Relaxed surfaces of LiNi2Al (Fm-3m)

Miller indices refer to the conventional cell with roughly a = 5.6 Å. A slab's termination, or an adsorbate's site, needn't be the most stable one. Unless it was free, the lattice is the bulk crystal's, which may come from another functional.

A (110) slab (6 Al, 6 Li and 12 Ni atoms), relaxed in r2SCAN:
24
Lattice="3.9797 0 0 0 5.6281 0 0 0 24.0092" pbc="T T F"
Li 0 0 6.489
Al 0 2.814 6.97
Ni 1.99 1.515 7.232
Ni 1.99 4.113 7.232
Ni 0 1.367 8.951
Ni 0 4.261 8.951
Al 1.99 0 9.062
Li 1.99 2.814 9.139
Al 0 2.814 10.937
Li 0 0 10.989
Ni 1.99 1.392 11.058
Ni 1.99 4.236 11.058
Ni 0 1.422 12.951
Li 1.99 2.814 13.021
Ni 0 4.206 12.951
Al 1.99 0 13.072
Li 0 0 14.871
Al 0 2.814 14.947
Ni 1.99 1.447 15.058
Ni 1.99 4.182 15.058
Ni 0 1.299 16.777
Ni 0 4.329 16.777
Al 1.99 0 17.039
Li 1.99 2.814 17.52

A (111) slab (4 Al, 4 Li and 8 Ni atoms), relaxed in r2SCAN with the first 6 atoms held:
16
Lattice="3.9797 0 0 -1.9898 3.4465 0 0 0 26.2452" pbc="T T F"
Ni 1.99 1.149 11.092
Al 0 0 11.904
Ni 0 2.298 12.716
Li 1.99 1.149 13.529
Ni 0 0 14.341
Al 0 2.298 15.153
Li 0 0 6.845
Ni 0 2.298 8.142
Al 1.99 1.149 8.628
Ni 0 0 9.417
Li 0 2.298 10.376
Ni 1.99 1.149 15.922
Li 0 0 16.728
Ni 0 2.298 17.636
Al 1.99 1.149 18.381
Ni 0 0 18.967

A (331) slab (16 Al, 16 Li and 32 Ni atoms), relaxed in r2SCAN:
64
Lattice="3.9797 0 0 0 17.347 0 0 0 24.3894" pbc="T T F"
Li 0 0.075 6.807
Ni 0 7.115 7.594
Al 0 14.576 7.601
Ni 1.99 15.835 7.632
Al 1.99 5.866 7.684
Li 1.99 3.063 7.786
Li 0 11.739 7.791
Ni 1.99 13.354 8.145
Ni 0 4.61 8.183
Ni 0 1.839 8.828
Ni 1.99 10.433 8.823
Al 1.99 0.495 8.922
Al 0 9.098 8.917
Ni 1.99 7.785 9.228
Ni 0 16.491 9.218
Li 0 6.385 9.717
Li 1.99 15.072 9.724
Ni 1.99 4.946 9.939
Ni 0 13.638 9.871
Al 0 3.654 10.324
Al 1.99 12.314 10.252
Ni 0 10.942 10.511
Ni 1.99 2.289 10.558
Li 1.99 9.555 10.946
Li 0 0.901 10.965
Ni 0 8.225 11.23
Ni 1.99 16.917 11.215
Al 1.99 6.829 11.533
Al 0 15.501 11.513
Ni 0 5.472 11.912
Ni 1.99 14.135 11.862
Li 1.99 4.11 12.232
Li 0 12.78 12.157
Ni 0 2.756 12.527
Ni 1.99 11.418 12.478
Al 1.99 1.39 12.876
Al 0 10.062 12.857
Ni 1.99 8.665 13.159
Ni 0 17.32 13.175
Li 0 7.335 13.444
Li 1.99 15.99 13.424
Ni 0 14.601 13.832
Ni 1.99 5.948 13.878
Al 0 4.576 14.137
Al 1.99 13.237 14.066
Ni 1.99 3.252 14.519
Ni 0 11.945 14.45
Li 0 1.818 14.666
Li 1.99 10.506 14.673
Ni 1.99 0.399 15.172
Ni 0 9.105 15.161
Al 1.99 7.792 15.473
Al 0 16.396 15.468
Ni 0 6.457 15.566
Ni 1.99 15.052 15.561
Ni 0 3.536 16.245
Ni 1.99 12.28 16.206
Li 1.99 5.151 16.598
Li 0 13.828 16.603
Al 0 11.024 16.706
Ni 0 1.056 16.758
Al 1.99 2.315 16.788
Ni 1.99 9.775 16.795
Li 1.99 16.816 17.582

A (210) slab (18 Al, 18 Li and 36 Ni atoms, net moment 2.1 μB), relaxed in r2SCAN:
72
Lattice="5.6281 0 0 0 12.5848 0 0 0 25.3863" pbc="T T F"
Li 0 0.052 6.728
Al 2.814 12.389 7.226
Li 0 8.465 7.515
Li 2.814 2.707 7.833
Ni 1.357 10.686 7.827
Ni 4.271 10.686 7.827
Ni 1.224 4.77 7.89
Ni 4.405 4.77 7.89
Al 0 2.707 8.242
Al 2.814 8.803 8.197
Ni 1.371 0.767 8.852
Ni 4.257 0.767 8.852
Ni 1.461 6.962 8.959
Ni 4.167 6.962 8.959
Al 2.814 5.102 9.625
Li 2.814 11.379 9.611
Al 0 11.458 9.582
Li 0 5.12 9.755
Ni 1.343 9.429 10.042
Ni 4.285 9.429 10.042
Ni 1.447 3.174 10.115
Ni 4.181 3.174 10.115
Li 0 1.315 10.805
Al 2.814 1.28 10.758
Al 0 7.549 10.789
Li 2.814 7.592 10.815
Ni 1.405 11.997 11.461
Ni 4.224 11.997 11.461
Ni 1.429 5.694 11.552
Ni 4.199 5.694 11.552
Al 2.814 10.033 11.928
Al 0 3.755 12.027
Li 0 10.06 11.979
Li 2.814 3.768 12.052
Ni 1.427 1.888 12.693
Ni 4.202 1.888 12.693
Ni 1.396 8.18 12.693
Ni 4.232 8.18 12.693
Li 2.814 0.008 13.334
Al 0 0.021 13.36
Li 0 6.3 13.407
Al 2.814 6.327 13.458
Ni 1.429 10.666 13.834
Ni 4.199 10.666 13.834
Ni 1.405 4.364 13.926
Ni 4.224 4.364 13.926
Li 0 2.46 14.581
Al 2.814 2.496 14.628
Al 0 8.811 14.597
Li 2.814 8.768 14.571
Ni 1.447 0.602 15.271
Ni 4.181 0.602 15.271
Ni 1.343 6.931 15.345
Ni 4.285 6.931 15.345
Li 0 11.24 15.632
Al 0 4.902 15.804
Li 2.814 4.981 15.775
Al 2.814 11.259 15.761
Ni 1.461 9.398 16.428
Ni 4.167 9.398 16.428
Ni 1.371 3.008 16.535
Ni 4.257 3.008 16.535
Al 0 1.069 17.144
Al 2.814 7.557 17.189
Ni 1.224 11.59 17.496
Ni 4.405 11.59 17.496
Li 2.814 1.069 17.554
Ni 1.357 5.674 17.559
Ni 4.271 5.674 17.559
Li 0 7.895 17.871
Al 2.814 3.972 18.161
Li 0 3.724 18.658
